Relaxed surfaces of Fe2SSe3 (Pc)

Miller indices refer to the conventional cell with roughly a = 7.0 Å, b = 4.7 Å, c = 6.7 Å, beta = 121.9°. A slab's termination, or an adsorbate's site, needn't be the most stable one. Unless it was free, the lattice is the bulk crystal's, which may come from another functional.

A (21-1) slab (16 Fe, 8 S and 24 Se atoms), relaxed in r2SCAN+rVV10 with the first 24 atoms held:
48
Lattice="8.1448 0 0 -0.2886 8.1386 0 0 0 23.7997" pbc="T T F"
Se 5.591 1.447 9.914
Se 2.568 2.495 9.884
S 1.383 5.502 9.885
Se 6.434 6.557 9.916
Fe 7.532 4.56 10.439
Fe 3.585 0.438 10.508
Fe 7.629 0.465 10.537
Fe 3.405 4.612 10.496
Se 0.397 2.529 11.084
Se 5.473 3.622 11.102
S 4.298 6.619 11.092
Se 1.253 7.627 11.073
Se 4.026 1.021 12.729
Se 2.894 4.049 12.728
Se -0.128 5.097 12.697
S 6.831 8.104 12.698
Fe 0.889 3.041 13.321
Fe 0.709 7.215 13.309
Fe 4.835 7.163 13.253
Fe 4.933 3.068 13.35
S 1.891 1.083 13.906
Se 6.99 2.091 13.887
Se 5.845 5.132 13.898
Se 2.776 6.225 13.916
Se 1.073 3.889 7.115
Se -0.056 6.864 7.101
Se 5.068 7.96 7.073
S 4.144 2.792 7.212
Fe 2.165 1.983 7.77
Fe 6.071 1.956 7.796
Fe 6.076 5.982 7.803
Fe 1.875 5.905 7.878
Se 0.081 0.968 8.191
S 7.038 3.952 8.219
Se 4.021 4.979 8.167
Se 2.855 7.999 8.196
S 4.35 2.601 15.553
Se 1.279 3.698 15.624
Se 0.138 6.707 15.632
Se 5.271 7.745 15.619
Fe 2.343 1.611 15.903
Fe 6.447 1.753 16
Fe 6.272 5.596 16.031
Fe 2.266 5.755 16.03
S 7.199 3.73 16.588
Se 0.304 0.809 16.728
Se 4.215 4.741 16.683
Se 3.051 7.827 16.704

A (010) slab (12 Fe, 6 S and 18 Se atoms), relaxed in r2SCAN+rVV10:
36
Lattice="6.6616 0 0 2.9437 5.9745 0 0 0 28.6146" pbc="T T F"
Se 5.825 1.484 6.88
Se 3.816 4.454 7.17
Fe 5.026 2.865 8.503
Fe 6.753 0.246 8.612
Se 6.734 4.174 9.221
S 1.788 1.131 9.509
S 5.114 1.133 9.823
Se 3.371 4.114 9.76
Fe 3.385 0.082 10.707
Fe 1.525 2.984 10.716
Se 6.392 1.932 11.783
Se 4.582 4.911 11.819
Se 7.911 4.919 12.093
Se 3.059 1.915 12.164
Fe 0.074 0.094 13.186
Fe 4.87 2.994 13.171
S 1.834 1.156 14.138
Se 6.651 4.139 14.106
S 5.165 1.156 14.476
Se 3.321 4.139 14.508
Fe 3.405 0.094 15.429
Fe 1.539 2.994 15.444
Se 6.39 1.915 16.45
Se 4.58 4.919 16.521
Se 3.061 1.932 16.832
Se 7.912 4.911 16.795
Fe 0.054 0.082 17.908
Fe 4.856 2.984 17.898
S 1.783 1.133 18.791
Se 6.701 4.114 18.855
S 5.119 1.131 19.106
Se 3.403 4.174 19.393
Fe 3.423 0.246 20.003
Fe 1.695 2.865 20.111
Se 7.147 4.454 21.445
Se 2.495 1.484 21.735

A (001) slab (8 Fe, 4 S and 12 Se atoms), relaxed in r2SCAN+rVV10 with the first 12 atoms held:
24
Lattice="4.6862 0 0 0 7.0369 0 0 0 24.1109" pbc="T T F"
S 0.166 1.757 9.898
Se 0.197 5.289 9.902
Fe 3.539 0.041 10.611
Fe 3.561 3.491 10.662
Se 2.135 1.765 11.337
Se 2.186 5.282 11.385
Se 4.489 0.012 12.73
S 4.52 3.517 12.726
Fe 1.147 1.8 13.439
Fe 1.125 5.25 13.49
Se 2.5 0.005 14.213
Se 2.551 3.525 14.165
Se 4.483 3.515 7.004
S 4.583 0.016 7.15
Fe 1.038 1.734 7.941
Fe 1.075 5.319 7.857
Se 2.547 0.007 8.47
Se 2.493 3.524 8.486
S 0.14 5.273 15.546
Se 0.219 1.774 15.623
Fe 3.506 3.577 16.188
Fe 3.505 6.989 16.207
Se 2.129 5.277 17.041
Se 2.273 1.769 17.125

A (011) slab (12 Fe, 6 S and 18 Se atoms), relaxed in r2SCAN+rVV10 with the first 12 atoms held:
36
Lattice="7.0369 0 0 3.5197 7.345 0 0 0 24.0504" pbc="T T F"
Se 3.515 1.83 10.679
Se 7.032 1.9 10.687
Se 3.507 4.241 11.264
S 7.04 4.264 11.285
Se 5.275 6.797 12.241
Se 8.791 6.802 12.171
Fe 3.546 0.886 12.839
Fe 6.996 0.911 12.789
Fe 5.306 4.499 12.767
Fe 8.756 4.553 12.752
S 5.28 2.298 13.345
Se 1.748 2.315 13.372
Se 7.483 6.195 7.14
Se 3.094 6.308 7.154
Se 3.573 1.208 7.526
S 6.932 1.183 7.659
Se 8.784 3.658 8.306
Se 5.28 3.842 8.396
Fe 1.722 1.463 9.144
Fe 5.29 1.544 9.212
Fe 3.258 5.282 9.216
Fe 7.292 5.259 9.274
Se 5.273 6.59 9.709
S 8.793 6.765 9.841
Se 3.516 4.813 14.276
Se 7.031 4.84 14.29
Se 3.51 7.279 14.914
S 7.035 7.28 14.874
Se 5.251 2.416 15.896
Se 1.781 2.441 16.054
Fe 1.875 0.089 16.203
Fe 5.15 0.134 16.191
Fe 3.598 3.984 16.349
Fe 6.954 3.959 16.35
S 5.303 5.376 16.875
Se 8.764 5.363 17.065
